Relaxed structures from a DFT study of the hcp Ru(0001) / one sheet of h-BN / hcp Ru(0001) junction

They can include metastable forms and reference structures, such as a clean host or a free molecule. Learned potentials proposed many of the starting structures, and made any amorphous part.

The stack (B16N16Ru130), relaxed in r2SCAN+rVV10 under constraints:
162
Lattice="9.8631 0 0 -4.9315 8.5417 0 0 0 37" pbc="T T F"
Ru 5.69 0.219 6.5
Ru 3.035 0.876 6.5
Ru 0.379 1.533 6.5
Ru 7.587 2.19 6.5
Ru 4.932 2.847 6.5
Ru 2.276 3.504 6.5
Ru -0.379 4.161 6.5
Ru 6.828 4.818 6.5
Ru 4.173 5.475 6.5
Ru 1.517 6.133 6.5
Ru -1.138 6.79 6.5
Ru -3.793 7.447 6.5
Ru 3.414 8.104 6.5
Ru 0 0 8.61
Ru 7.208 0.657 8.61
Ru 4.552 1.314 8.61
Ru 1.897 1.971 8.61
Ru -0.759 2.628 8.61
Ru 6.449 3.285 8.61
Ru 3.793 3.942 8.61
Ru 1.138 4.599 8.61
Ru -1.517 5.256 8.61
Ru 5.69 5.913 8.61
Ru 3.035 6.571 8.61
Ru 0.379 7.228 8.61
Ru -2.276 7.885 8.61
Ru 5.69 0.211 10.716
Ru 3.024 0.878 10.716
Ru 0.381 1.535 10.72
Ru 7.589 2.182 10.723
Ru 4.936 2.853 10.716
Ru 2.279 3.512 10.723
Ru -0.381 4.161 10.719
Ru 6.827 4.813 10.72
Ru 4.173 5.479 10.718
Ru 1.511 6.134 10.72
Ru -1.149 6.789 10.724
Ru -3.8 7.446 10.718
Ru 3.415 8.1 10.718
Ru 7.205 0.644 12.846
Ru 4.55 1.315 12.83
Ru 1.913 1.992 12.848
Ru -0.753 2.613 12.834
Ru 6.455 3.259 12.848
Ru 3.804 3.948 12.846
Ru 1.145 4.612 12.834
Ru -1.535 5.257 12.834
Ru 0.35 7.233 12.847
Ru -2.29 7.891 12.846
Ru 0.008 0.008 12.856
Ru 5.691 5.901 12.856
Ru 3.021 6.575 12.856
Ru 5.637 0.239 14.849
Ru -0.38 4.162 14.842
Ru 3.074 0.91 14.851
Ru 0.479 1.538 14.903
Ru 7.588 2.087 14.935
Ru 4.938 2.794 14.851
Ru 2.364 3.558 14.935
Ru 6.779 4.73 14.902
Ru 4.175 5.512 14.864
Ru 1.462 6.22 14.902
Ru -1.231 6.84 14.935
Ru -3.83 7.432 14.865
Ru 3.44 8.082 14.863
B -0.407 2.701 16.924
B -1.632 4.919 16.923
B 0.901 4.871 16.923
N -0.38 4.164 16.979
N 0.846 1.988 17.182
N 8.181 1.996 17.157
N 2.149 4.12 17.157
N 6.986 4.19 17.179
N 0.892 6.313 17.178
N -1.606 6.376 17.156
B 2.134 2.69 17.317
B 6.95 2.724 17.315
B -0.359 7.078 17.313
B 8.214 0.587 17.545
B 3.354 4.854 17.54
B -2.843 7.052 17.541
B 0.815 0.609 17.581
B 5.806 4.908 17.571
N 3.34 6.264 17.625
N 5.805 6.336 17.623
B 2.103 6.977 17.572
N 4.511 8.436 17.635
N 4.598 4.188 17.897
N 2.084 8.383 17.898
N -2.888 8.462 17.9
N 5.833 2.036 17.983
N 3.289 2.066 17.983
B 4.552 7.011 18.034
N -0.397 8.389 17.982
B 3.294 0.61 18.137
B 5.793 0.579 18.137
B 4.57 2.761 18.136
Ru 1.546 0.354 20.218
Ru 6.1 1.834 20.2
Ru 3.332 2.395 20.201
Ru 5.228 4.402 20.218
Ru 1.959 7.731 20.218
Ru -0.7 8.259 20.2
Ru 8.763 1.116 20.26
Ru 0.724 3.098 20.258
Ru -1.851 3.741 20.258
Ru 2.621 5.058 20.261
Ru -0.006 5.649 20.258
Ru -2.652 6.312 20.262
Ru 4.554 7.009 20.304
Ru 5.695 0.231 22.257
Ru 3.046 0.868 22.258
Ru 0.392 1.522 22.269
Ru 7.601 2.188 22.265
Ru 4.923 2.844 22.257
Ru 2.274 3.515 22.266
Ru -0.377 4.162 22.273
Ru 6.816 4.815 22.269
Ru 4.167 5.476 22.308
Ru 1.525 6.148 22.269
Ru -1.143 6.782 22.266
Ru -3.788 7.439 22.309
Ru 3.421 8.111 22.309
Ru 1.532 0.44 24.397
Ru 8.734 1.1 24.404
Ru 6.068 1.756 24.393
Ru 3.415 2.404 24.393
Ru 0.766 3.062 24.402
Ru -1.902 3.721 24.402
Ru 5.308 4.368 24.397
Ru 2.651 5.041 24.404
Ru 0.003 5.701 24.402
Ru -2.652 6.343 24.404
Ru 4.554 7.008 24.409
Ru 1.891 7.675 24.398
Ru -0.751 8.324 24.393
Ru 5.695 0.219 26.511
Ru 3.039 0.876 26.511
Ru 0.384 1.533 26.511
Ru 7.591 2.19 26.511
Ru 4.936 2.848 26.511
Ru 2.28 3.505 26.511
Ru -0.375 4.162 26.511
Ru 6.833 4.819 26.511
Ru 4.177 5.476 26.511
Ru 1.522 6.133 26.511
Ru -1.134 6.79 26.511
Ru -3.789 7.447 26.511
Ru 3.419 8.104 26.511
Ru 1.522 0.438 28.621
Ru 8.729 1.095 28.621
Ru 6.074 1.752 28.621
Ru 3.419 2.409 28.621
Ru 0.763 3.067 28.621
Ru -1.892 3.724 28.621
Ru 5.315 4.381 28.621
Ru 2.66 5.038 28.621
Ru 0.004 5.695 28.621
Ru -2.651 6.352 28.621
Ru 4.557 7.009 28.621
Ru 1.901 7.666 28.621
Ru -0.754 8.323 28.621

The stack (B16N16Ru130), relaxed in r2SCAN+rVV10 under constraints:
162
Lattice="9.8631 0 0 -4.9315 8.5417 0 0 0 37" pbc="T T F"
Ru 5.69 0.219 6.5
Ru 3.035 0.876 6.5
Ru 0.379 1.533 6.5
Ru 7.587 2.19 6.5
Ru 4.932 2.847 6.5
Ru 2.276 3.504 6.5
Ru -0.379 4.161 6.5
Ru 6.828 4.818 6.5
Ru 4.173 5.475 6.5
Ru 1.517 6.133 6.5
Ru -1.138 6.79 6.5
Ru -3.793 7.447 6.5
Ru 3.414 8.104 6.5
Ru 0 0 8.61
Ru 7.208 0.657 8.61
Ru 4.552 1.314 8.61
Ru 1.897 1.971 8.61
Ru -0.759 2.628 8.61
Ru 6.449 3.285 8.61
Ru 3.793 3.942 8.61
Ru 1.138 4.599 8.61
Ru -1.517 5.256 8.61
Ru 5.69 5.913 8.61
Ru 3.035 6.571 8.61
Ru 0.379 7.228 8.61
Ru -2.276 7.885 8.61
Ru 5.698 0.219 10.723
Ru 3.038 0.872 10.711
Ru 0.378 1.532 10.704
Ru 7.583 2.195 10.725
Ru 4.93 2.842 10.727
Ru 2.276 3.5 10.724
Ru -0.381 4.168 10.709
Ru 6.82 4.827 10.727
Ru 4.165 5.473 10.727
Ru 1.518 6.133 10.719
Ru -1.137 6.79 10.715
Ru -3.8 7.437 10.72
Ru 3.406 8.105 10.717
Ru 9.86 0.004 12.822
Ru 4.553 1.282 12.85
Ru 1.893 1.948 12.822
Ru -0.741 2.641 12.812
Ru 6.452 3.305 12.847
Ru -1.518 5.269 12.845
Ru 7.221 0.667 12.86
Ru 3.777 3.931 12.852
Ru 1.143 4.598 12.857
Ru 5.667 5.923 12.859
Ru 3.028 6.587 12.859
Ru 0.383 7.228 12.862
Ru -2.287 7.88 12.851
Ru 0.387 1.523 14.838
Ru -0.374 4.212 14.849
Ru 5.749 0.187 14.927
Ru 3.013 0.831 14.861
Ru 7.634 2.284 14.887
Ru 4.933 2.799 14.861
Ru 2.248 3.449 14.93
Ru 6.826 4.896 14.913
Ru 4.082 5.438 14.904
Ru 1.481 6.117 14.866
Ru -1.128 6.802 14.863
Ru -3.814 7.47 14.908
Ru 3.433 8.129 14.888
B 6.334 2 16.944
B 5.131 4.24 16.894
N 5.098 2.778 17.023
N 7.581 2.739 17.12
N 6.404 4.95 17.13
N 3.879 4.959 17.119
N 6.309 0.555 17.229
N 2.609 2.793 17.218
B 2.585 4.243 17.222
B 3.865 2.06 17.261
B -2.253 4.195 17.322
N 8.812 0.586 17.416
B -1.06 2.016 17.357
B -3.456 6.391 17.417
B 3.921 6.352 17.449
B 2.649 8.4 17.392
N 5.168 7.082 17.453
B 1.406 2.084 17.637
N 0.127 2.749 17.668
N 3.921 0.721 17.844
N 2.69 7.009 17.841
B 0.209 8.487 17.817
N 1.425 0.699 17.924
N 1.431 4.848 17.921
N -1.117 4.87 17.941
B 0.151 4.151 17.994
N -2.29 7.077 17.976
B -4.781 8.462 17.988
B 1.456 6.294 18.103
N 0.202 7.04 18.072
B -2.261 8.534 18.097
B -1.071 6.316 18.176
Ru 4.498 1.043 20.154
Ru 1.822 1.586 20.191
Ru -0.767 2.301 20.232
Ru 6.407 2.968 20.234
Ru 3.8 3.635 20.234
Ru 1.214 4.311 20.166
Ru -1.532 4.863 20.185
Ru 3.025 6.345 20.199
Ru 0.353 6.961 20.231
Ru -2.362 7.46 20.207
Ru 7.186 0.405 20.254
Ru 5.633 5.555 20.253
Ru 4.884 8.233 20.269
Ru 3 0.551 22.245
Ru 4.896 2.53 22.236
Ru 2.247 3.167 22.229
Ru -0.387 3.85 22.241
Ru 4.134 5.161 22.245
Ru 1.494 5.814 22.247
Ru 0.723 8.471 22.245
Ru 0.352 1.213 22.281
Ru 7.565 1.88 22.256
Ru 6.801 4.495 22.25
Ru -1.164 6.455 22.257
Ru -3.833 7.12 22.291
Ru 3.38 7.797 22.283
Ru 7.17 0.346 24.383
Ru 4.516 0.994 24.375
Ru 1.874 1.65 24.377
Ru -0.783 2.323 24.379
Ru 6.416 2.971 24.38
Ru 3.757 3.623 24.38
Ru 1.115 4.281 24.372
Ru -1.539 4.935 24.376
Ru 5.656 5.59 24.384
Ru 2.998 6.252 24.377
Ru 0.351 6.913 24.375
Ru -2.299 7.564 24.372
Ru 4.898 8.226 24.388
Ru 3.003 0.558 26.489
Ru 0.347 1.215 26.489
Ru 7.555 1.872 26.489
Ru 4.9 2.529 26.489
Ru 2.244 3.186 26.489
Ru -0.411 3.843 26.489
Ru 6.796 4.5 26.489
Ru 4.141 5.157 26.489
Ru 1.485 5.814 26.489
Ru -1.17 6.471 26.489
Ru -3.826 7.128 26.489
Ru 3.382 7.785 26.489
Ru 0.727 8.443 26.489
Ru 7.176 0.339 28.599
Ru 4.52 0.996 28.599
Ru 1.865 1.653 28.599
Ru -0.791 2.31 28.599
Ru 6.417 2.967 28.599
Ru 3.761 3.624 28.599
Ru 1.106 4.281 28.599
Ru -1.549 4.938 28.599
Ru 5.658 5.595 28.599
Ru 3.003 6.252 28.599
Ru 0.347 6.909 28.599
Ru -2.308 7.566 28.599
Ru 4.9 8.223 28.599

The stack (B16N16Ru130), relaxed in r2SCAN+rVV10 under constraints:
162
Lattice="9.8631 0 0 -4.9315 8.5417 0 0 0 37" pbc="T T F"
Ru 5.69 0.219 6.5
Ru 3.035 0.876 6.5
Ru 0.379 1.533 6.5
Ru 7.587 2.19 6.5
Ru 4.932 2.847 6.5
Ru 2.276 3.504 6.5
Ru -0.379 4.161 6.5
Ru 6.828 4.818 6.5
Ru 4.173 5.475 6.5
Ru 1.517 6.133 6.5
Ru -1.138 6.79 6.5
Ru -3.793 7.447 6.5
Ru 3.414 8.104 6.5
Ru 0 0 8.61
Ru 7.208 0.657 8.61
Ru 4.552 1.314 8.61
Ru 1.897 1.971 8.61
Ru -0.759 2.628 8.61
Ru 6.449 3.285 8.61
Ru 3.793 3.942 8.61
Ru 1.138 4.599 8.61
Ru -1.517 5.256 8.61
Ru 5.69 5.913 8.61
Ru 3.035 6.571 8.61
Ru 0.379 7.228 8.61
Ru -2.276 7.885 8.61
Ru 5.687 0.21 10.723
Ru 3.034 0.88 10.72
Ru 0.372 1.538 10.724
Ru 7.586 2.182 10.727
Ru 4.922 2.848 10.715
Ru 2.27 3.508 10.719
Ru -0.382 4.153 10.722
Ru 6.827 4.822 10.71
Ru 4.166 5.481 10.722
Ru 1.518 6.126 10.728
Ru -1.127 6.791 10.721
Ru -3.793 7.457 10.716
Ru 3.416 8.103 10.723
Ru 7.193 0.643 12.841
Ru 6.433 3.288 12.803
Ru -1.521 5.253 12.82
Ru 5.695 5.924 12.816
Ru -2.266 7.881 12.847
Ru 0.02 0.02 12.854
Ru 4.546 1.311 12.852
Ru 1.891 1.975 12.865
Ru -0.767 2.629 12.854
Ru 3.791 3.952 12.854
Ru 1.119 4.588 12.87
Ru 3.036 6.565 12.852
Ru 0.393 7.211 12.858
Ru 4.884 2.852 14.848
Ru 6.828 4.846 14.825
Ru -3.735 7.473 14.848
Ru 5.629 0.171 14.913
Ru 3.025 0.889 14.867
Ru 0.403 1.576 14.948
Ru 7.47 2.183 14.884
Ru 2.3 3.476 14.866
Ru -0.457 4.164 14.908
Ru 4.259 5.513 14.897
Ru 1.594 6.055 14.932
Ru -1.134 6.76 14.877
Ru 3.458 8.129 14.868
B 7.099 0.493 16.923
B -1.438 2.635 17.018
B 3.405 6.843 16.991
N 3.432 8.301 17.03
N 7.148 1.93 17.108
B -2.763 4.791 17.097
B 0.894 6.9 17.078
N -1.455 4.068 17.173
N 2.138 6.138 17.163
N 0.891 8.356 17.155
B -0.242 0.477 17.288
N -0.186 1.921 17.283
N 4.641 6.133 17.253
N -0.338 6.22 17.397
B -0.265 4.778 17.459
B 5.947 2.601 17.598
N 5.929 4.013 17.555
B 4.681 4.731 17.611
N -2.798 6.143 17.727
B 5.822 6.854 17.733
B 4.685 0.452 17.824
B -1.557 6.873 17.765
B 0.923 2.634 17.937
N 0.947 4.101 17.91
B 2.192 4.837 17.865
N -4.064 8.307 17.886
N 4.72 1.885 17.959
N 3.459 4.074 17.966
N -1.534 8.294 17.991
N 2.188 1.926 18.077
B 2.135 0.467 18.162
B 3.466 2.631 18.196
Ru 1.357 4.719 20.143
Ru 0.296 0.037 20.164
Ru 7.547 0.755 20.226
Ru 4.948 1.463 20.161
Ru 2.156 2.059 20.227
Ru -0.486 2.693 20.219
Ru 6.781 3.424 20.2
Ru 4.034 4.117 20.184
Ru -1.206 5.373 20.248
Ru 6.06 6.002 20.179
Ru 3.305 6.708 20.226
Ru 0.751 7.371 20.236
Ru -1.864 7.993 20.206
Ru 9.05 1.193 22.229
Ru 6.397 1.876 22.233
Ru 3.73 2.53 22.243
Ru -1.585 3.834 22.243
Ru 5.606 4.502 22.222
Ru 2.948 5.151 22.235
Ru 0.314 5.816 22.246
Ru -2.335 6.468 22.244
Ru 4.869 7.105 22.226
Ru -0.417 8.454 22.244
Ru 1.826 0.535 22.251
Ru 1.05 3.173 22.263
Ru 2.214 7.778 22.252
Ru 0.315 0.103 24.364
Ru 7.525 0.777 24.367
Ru 4.868 1.438 24.361
Ru 2.213 2.08 24.363
Ru -0.447 2.738 24.37
Ru 6.758 3.404 24.365
Ru 4.103 4.055 24.363
Ru 1.447 4.713 24.362
Ru -1.205 5.374 24.372
Ru 6.004 6.023 24.361
Ru 3.354 6.678 24.365
Ru 0.689 7.346 24.372
Ru -1.958 7.999 24.365
Ru 1.833 0.551 26.475
Ru 9.04 1.208 26.475
Ru 6.385 1.865 26.475
Ru 3.729 2.522 26.475
Ru 1.074 3.18 26.475
Ru -1.581 3.837 26.475
Ru 5.626 4.494 26.475
Ru 2.971 5.151 26.475
Ru 0.315 5.808 26.475
Ru -2.34 6.465 26.475
Ru 4.868 7.122 26.475
Ru 2.212 7.779 26.475
Ru -0.443 8.436 26.475
Ru 0.315 0.113 28.585
Ru 7.523 0.77 28.585
Ru 4.868 1.427 28.585
Ru 2.212 2.084 28.585
Ru -0.443 2.742 28.585
Ru 6.764 3.399 28.585
Ru 4.109 4.056 28.585
Ru 1.453 4.713 28.585
Ru -1.202 5.37 28.585
Ru 6.006 6.027 28.585
Ru 3.35 6.684 28.585
Ru 0.695 7.341 28.585
Ru -1.961 7.998 28.585

The stack (B16N16Ru130), relaxed in r2SCAN+rVV10 under constraints:
162
Lattice="9.8631 0 0 -4.9315 8.5417 0 0 0 37" pbc="T T F"
Ru 5.69 0.219 6.5
Ru 3.035 0.876 6.5
Ru 0.379 1.533 6.5
Ru 7.587 2.19 6.5
Ru 4.932 2.847 6.5
Ru 2.276 3.504 6.5
Ru -0.379 4.161 6.5
Ru 6.828 4.818 6.5
Ru 4.173 5.475 6.5
Ru 1.517 6.133 6.5
Ru -1.138 6.79 6.5
Ru -3.793 7.447 6.5
Ru 3.414 8.104 6.5
Ru 0 0 8.61
Ru 7.208 0.657 8.61
Ru 4.552 1.314 8.61
Ru 1.897 1.971 8.61
Ru -0.759 2.628 8.61
Ru 6.449 3.285 8.61
Ru 3.793 3.942 8.61
Ru 1.138 4.599 8.61
Ru -1.517 5.256 8.61
Ru 5.69 5.913 8.61
Ru 3.035 6.571 8.61
Ru 0.379 7.228 8.61
Ru -2.276 7.885 8.61
Ru 5.685 0.224 10.713
Ru 3.034 0.881 10.73
Ru 0.381 1.529 10.73
Ru 7.587 2.194 10.719
Ru 4.924 2.853 10.723
Ru 2.269 3.502 10.73
Ru -0.384 4.153 10.723
Ru 6.826 4.818 10.716
Ru 4.173 5.471 10.719
Ru 1.512 6.127 10.713
Ru -1.145 6.789 10.719
Ru -3.788 7.448 10.723
Ru 3.418 8.103 10.712
Ru 7.208 0.654 12.839
Ru 4.56 1.326 12.845
Ru 6.438 3.288 12.839
Ru 1.121 4.602 12.845
Ru -1.518 5.247 12.839
Ru 5.695 5.92 12.839
Ru 3.03 6.571 12.838
Ru 0.378 7.23 12.839
Ru 4.935 8.527 12.845
Ru 1.895 1.971 12.866
Ru -0.763 2.602 12.852
Ru 3.77 3.957 12.853
Ru -2.254 7.896 12.853
Ru 6.826 4.819 14.842
Ru 5.727 0.192 14.859
Ru 3.112 0.896 14.924
Ru 0.354 1.457 14.924
Ru 7.548 2.159 14.856
Ru 4.915 2.927 14.903
Ru 2.218 3.564 14.924
Ru -0.442 4.11 14.902
Ru 4.162 5.523 14.856
Ru 1.519 6.181 14.859
Ru -1.095 6.774 14.857
Ru -3.72 7.421 14.902
Ru 3.368 8.084 14.859
B 1.873 0.527 17.007
B 0.655 2.716 17.007
B 3.16 2.676 17.007
N 3.156 1.22 17.148
N 0.614 1.258 17.148
N 1.918 3.441 17.148
B 6.828 4.82 17.138
N 4.41 3.366 17.247
N -0.567 3.454 17.248
N -3.086 7.642 17.247
N 5.575 5.491 17.547
N -1.829 5.57 17.547
B 5.635 2.686 17.591
B 8.102 2.708 17.618
N 6.873 3.402 17.552
B 4.361 4.774 17.613
B -0.591 4.855 17.59
B 5.575 6.921 17.587
B -1.843 6.981 17.613
B 4.32 0.595 17.792
B 9.354 0.563 17.793
B 1.877 4.761 17.795
N 5.603 1.298 17.947
N 0.627 5.522 17.947
N 4.389 7.642 17.946
N 8.13 1.292 17.976
N 3.121 5.457 17.975
N -0.632 7.713 17.975
B 6.856 0.587 18.213
B 3.147 6.912 18.212
B 0.616 6.962 18.213
N 1.896 7.668 18.152
Ru 8.721 1.198 20.203
Ru 5.965 1.749 20.232
Ru 2.743 4.991 20.202
Ru 0.053 5.609 20.232
Ru 4.598 7.102 20.232
Ru -0.847 8.272 20.202
Ru 1.508 0.494 20.285
Ru 3.37 2.378 20.286
Ru 0.808 3.047 20.286
Ru -1.929 3.744 20.268
Ru 5.341 4.399 20.269
Ru -2.659 6.318 20.269
Ru 1.895 7.668 20.291
Ru -0.01 0.029 22.287
Ru 7.199 0.674 22.3
Ru 4.533 1.296 22.287
Ru 1.895 1.973 22.305
Ru -0.761 2.644 22.287
Ru 6.436 3.279 22.278
Ru 3.803 3.939 22.288
Ru 1.163 4.597 22.287
Ru -1.507 5.254 22.278
Ru 5.687 5.929 22.279
Ru 3.049 6.572 22.3
Ru 0.368 7.217 22.299
Ru -2.289 7.881 22.288
Ru 1.51 0.434 24.419
Ru 8.719 1.106 24.412
Ru 6.064 1.753 24.415
Ru 3.421 2.41 24.419
Ru 0.754 3.077 24.419
Ru -1.901 3.729 24.416
Ru 5.314 4.383 24.416
Ru 2.663 5.04 24.412
Ru 0.002 5.695 24.414
Ru -2.659 6.35 24.416
Ru 4.55 7.016 24.414
Ru 1.895 7.668 24.414
Ru -0.765 8.317 24.412
Ru 9.859 0.002 26.524
Ru 7.204 0.659 26.524
Ru 4.549 1.316 26.524
Ru 1.893 1.974 26.524
Ru -0.762 2.631 26.524
Ru 6.445 3.288 26.524
Ru 3.79 3.945 26.524
Ru 1.134 4.602 26.524
Ru -1.521 5.259 26.524
Ru 5.687 5.916 26.524
Ru 3.031 6.573 26.524
Ru 0.376 7.23 26.524
Ru -2.28 7.887 26.524
Ru 1.514 0.44 28.634
Ru 8.721 1.097 28.634
Ru 6.066 1.755 28.634
Ru 3.41 2.412 28.634
Ru 0.755 3.069 28.634
Ru -1.9 3.726 28.634
Ru 5.307 4.383 28.634
Ru 2.652 5.04 28.634
Ru -0.004 5.697 28.634
Ru -2.659 6.354 28.634
Ru 4.549 7.011 28.634
Ru 1.893 7.668 28.634
Ru -0.762 8.325 28.634

The stack (B16N16Ru129), relaxed in r2SCAN+rVV10 under constraints:
161
Lattice="9.8631 0 0 -4.9315 8.5417 0 0 0 37" pbc="T T F"
Ru 5.69 0.219 6.5
Ru 3.035 0.876 6.5
Ru 0.379 1.533 6.5
Ru 7.587 2.19 6.5
Ru 4.932 2.847 6.5
Ru 2.276 3.504 6.5
Ru -0.379 4.161 6.5
Ru 6.828 4.818 6.5
Ru 4.173 5.475 6.5
Ru 1.517 6.133 6.5
Ru -1.138 6.79 6.5
Ru -3.793 7.447 6.5
Ru 3.414 8.104 6.5
Ru 0 0 8.61
Ru 7.208 0.657 8.61
Ru 4.552 1.314 8.61
Ru 1.897 1.971 8.61
Ru -0.759 2.628 8.61
Ru 6.449 3.285 8.61
Ru 3.793 3.942 8.61
Ru 1.138 4.599 8.61
Ru -1.517 5.256 8.61
Ru 5.69 5.913 8.61
Ru 3.035 6.571 8.61
Ru 0.379 7.228 8.61
Ru -2.276 7.885 8.61
Ru 5.688 0.219 10.733
Ru 3.036 0.888 10.721
Ru 0.386 1.532 10.723
Ru 7.594 2.181 10.721
Ru 4.937 2.84 10.714
Ru 2.272 3.511 10.723
Ru -0.387 4.155 10.723
Ru 6.829 4.815 10.72
Ru 4.167 5.475 10.719
Ru 1.504 6.13 10.721
Ru -1.136 6.8 10.714
Ru -3.794 7.451 10.719
Ru 3.402 8.101 10.714
Ru 7.167 0.629 12.83
Ru 4.595 1.295 12.831
Ru 1.903 1.997 12.842
Ru -0.741 2.608 12.841
Ru 6.463 3.276 12.836
Ru 3.808 3.935 12.845
Ru 1.111 4.593 12.841
Ru -1.521 5.274 12.845
Ru 5.689 5.914 12.835
Ru 3.018 6.561 12.836
Ru 0.372 7.275 12.831
Ru -2.278 7.902 12.836
Ru 4.915 8.53 12.845
Ru 3.054 0.945 14.861
Ru 0.447 1.466 14.885
Ru 7.635 2.14 14.861
Ru 4.928 2.868 14.876
Ru 2.296 3.598 14.885
Ru -0.471 4.135 14.884
Ru 6.813 4.88 14.853
Ru 4.232 5.455 14.853
Ru 1.447 6.115 14.861
Ru -1.157 6.778 14.875
Ru -3.842 7.405 14.853
Ru 3.428 8.096 14.876
B 5.692 0.22 17.032
B 1.988 2.339 16.971
B -0.484 2.367 16.971
B 0.776 4.494 16.971
B 8.231 0.208 17.122
N 0.745 1.603 17.105
N 3.215 1.602 17.094
N 5.664 1.666 17.082
N 8.127 1.673 17.095
B 4.433 2.424 17.121
N -0.5 3.812 17.105
N 2.036 3.786 17.105
N 0.801 5.925 17.093
B -0.519 6.569 17.122
N -0.478 8.014 17.082
N 2.028 8.062 17.078
B 3.227 0.186 17.316
B 6.895 2.371 17.316
B 2.022 6.643 17.312
B 0.78 0.295 17.801
N 4.398 3.736 17.83
N 6.912 3.721 17.836
B -1.651 4.436 17.799
B 3.151 4.47 17.799
N -1.638 5.883 17.829
N 3.182 5.954 17.835
N -2.882 8.068 17.837
N 4.453 8.124 17.831
N 5.692 5.914 18.034
B 5.66 4.444 18.071
B -2.882 6.622 18.071
B 4.434 6.676 18.071
Ru 9.76 0.048 20.047
Ru 3.805 3.829 20.047
Ru -1.422 5.322 20.046
Ru 7.168 0.66 20.143
Ru 4.571 1.277 20.143
Ru 1.853 1.985 20.144
Ru -0.724 2.659 20.143
Ru 6.542 3.283 20.086
Ru 1.15 4.554 20.143
Ru 2.988 6.493 20.086
Ru 0.403 7.262 20.143
Ru -2.317 7.965 20.087
Ru 5.692 5.914 20.16
Ru 1.495 0.443 22.149
Ru 6.074 1.758 22.142
Ru -1.879 3.74 22.149
Ru 2.663 5.013 22.148
Ru 1.902 7.66 22.142
Ru -0.764 8.321 22.142
Ru 8.718 1.103 22.156
Ru 3.413 2.398 22.156
Ru 0.76 3.066 22.164
Ru 5.32 4.363 22.159
Ru 0.013 5.696 22.156
Ru -2.643 6.365 22.159
Ru 4.535 7.009 22.159
Ru 7.205 0.659 24.28
Ru 4.554 1.309 24.28
Ru 1.897 1.961 24.28
Ru -0.765 2.632 24.28
Ru 6.454 3.288 24.276
Ru 3.8 3.936 24.27
Ru 1.148 4.603 24.28
Ru -1.514 5.263 24.27
Ru 5.692 5.913 24.275
Ru 3.038 6.565 24.276
Ru 0.384 7.23 24.281
Ru -2.28 7.885 24.275
Ru 4.926 8.539 24.27
Ru 1.521 0.438 26.386
Ru 8.728 1.095 26.386
Ru 6.073 1.752 26.386
Ru 3.417 2.409 26.386
Ru 0.762 3.066 26.386
Ru -1.894 3.723 26.386
Ru 5.314 4.38 26.386
Ru 2.659 5.037 26.386
Ru 0.003 5.694 26.386
Ru -2.652 6.351 26.386
Ru 4.555 7.008 26.386
Ru 1.9 7.665 26.386
Ru -0.756 8.322 26.386
Ru 0.003 0 28.496
Ru 7.211 0.657 28.496
Ru 4.555 1.314 28.496
Ru 1.9 1.971 28.496
Ru -0.756 2.628 28.496
Ru 6.452 3.285 28.496
Ru 3.797 3.942 28.496
Ru 1.141 4.599 28.496
Ru -1.514 5.256 28.496
Ru 5.693 5.913 28.496
Ru 3.038 6.57 28.496
Ru 0.382 7.227 28.496
Ru -2.273 7.884 28.496
